Relaxed structures: Hg0.3125Zn0.375Cd0.3125S0.375Se0.5Te0.125/Zn0.5Cd0.5Se on InP(001)

Each layer is strained to the substrate's lattice, and an alloy is one quasirandom cell.

A superlattice of the two layers (Cd18Hg8S8Se38Te2Zn22), relaxed in r2SCAN:
96
Lattice="8.3226 0 0 0 8.3226 0 0 0 35.3788" pbc="T T T"
Zn 4.14 0.029 0.746
Zn 4.082 4.129 0.732
Hg 0.009 0.021 0.755
Hg 0.061 4.131 0.775
Se 6.125 4.017 2.143
Se 6.129 0.147 2.221
S 2.216 4.231 2.173
Se 2.198 8.243 2.247
Zn 2.142 6.143 3.527
Hg 6.285 6.216 3.627
Zn 6.272 2.123 3.707
Cd 2.059 2.158 3.667
S 8.22 2.149 5.033
Se 4.266 2.146 5.119
Se 0.197 6.187 5.056
Se 4.041 6.155 5.051
Cd 0.027 0.084 6.522
Cd 4.191 8.277 6.543
Hg 0.06 4.123 6.78
Cd 4.127 4.195 6.782
Se 6.26 8.293 8.141
S 6.229 4.167 8.172
Te 2.123 0.011 8.377
S 2.144 4.178 8.397
Cd 5.972 2.117 9.648
Zn 2.278 2.262 9.746
Zn 2.068 6.09 9.801
Hg 6.238 6.186 9.78
Te 0.047 2.153 11.051
S 0.122 6.139 11.083
S 4.023 2.151 11.326
Se 4.057 6.209 11.315
Zn 4.1 0.085 12.574
Hg 0.045 8.196 12.573
Zn 4.07 4.126 12.708
Hg 0.037 4.24 12.837
Se 6.12 0.132 14.005
Se 2.203 8.212 14.111
Se 6.088 4.067 14.16
S 2.214 4.286 14.184
Cd 2.014 2.114 15.524
Zn 2.15 6.209 15.52
Zn 6.274 2.045 15.563
Hg 6.19 6.328 15.587
S 8.206 1.975 16.937
Se 4.242 2.075 16.944
Se 0.139 6.345 16.983
Se 4.013 6.233 17.08
Zn 0.018 0.088 18.367
Cd 8.318 4.091 18.396
Cd 4.111 0.048 18.601
Cd 4.128 4.1 18.598
Se 6.398 0.1 19.905
Se 1.887 0.034 20.011
Se 2.003 4.143 20.14
Se 6.283 4.068 20.071
Zn 2.006 2.049 21.447
Zn 6.294 2.034 21.419
Zn 1.996 6.282 21.397
Cd 6.297 6.301 21.471
Se 4.153 1.962 22.695
Se 4.015 6.353 22.806
Se 8.309 2.075 22.864
Se 0.128 6.24 22.984
Zn 4.112 0.033 24.216
Cd 4.108 4.12 24.238
Zn 0.031 0.034 24.258
Zn 0.031 4.12 24.264
Se 6.231 8.32 25.511
Se 2.076 0.119 25.644
Se 6.348 4.164 25.649
Se 1.952 4.05 25.782
Zn 2.039 2.038 27.184
Cd 6.326 2.03 27.199
Cd 2.02 6.295 27.192
Cd 6.316 6.295 27.198
Se 4.06 2.062 28.554
Se 4.168 6.241 28.703
Se 0.143 1.944 28.764
Se 0.008 6.36 28.909
Cd 4.131 0.044 30.241
Cd 4.114 4.098 30.21
Zn 0.059 0.034 30.342
Cd 0.066 4.108 30.306
Se 6.325 0.132 31.713
Se 6.211 4.02 31.787
Se 2.034 8.32 31.845
Se 2.137 4.165 31.942
Zn 2.123 2.054 33.229
Zn 6.203 2.059 33.243
Cd 6.187 6.255 33.176
Zn 2.148 6.27 33.258
Se 0.011 2.08 34.475
Se 0.1 6.237 34.561
Se 4.143 2.06 34.682
Se 4.088 6.255 34.788
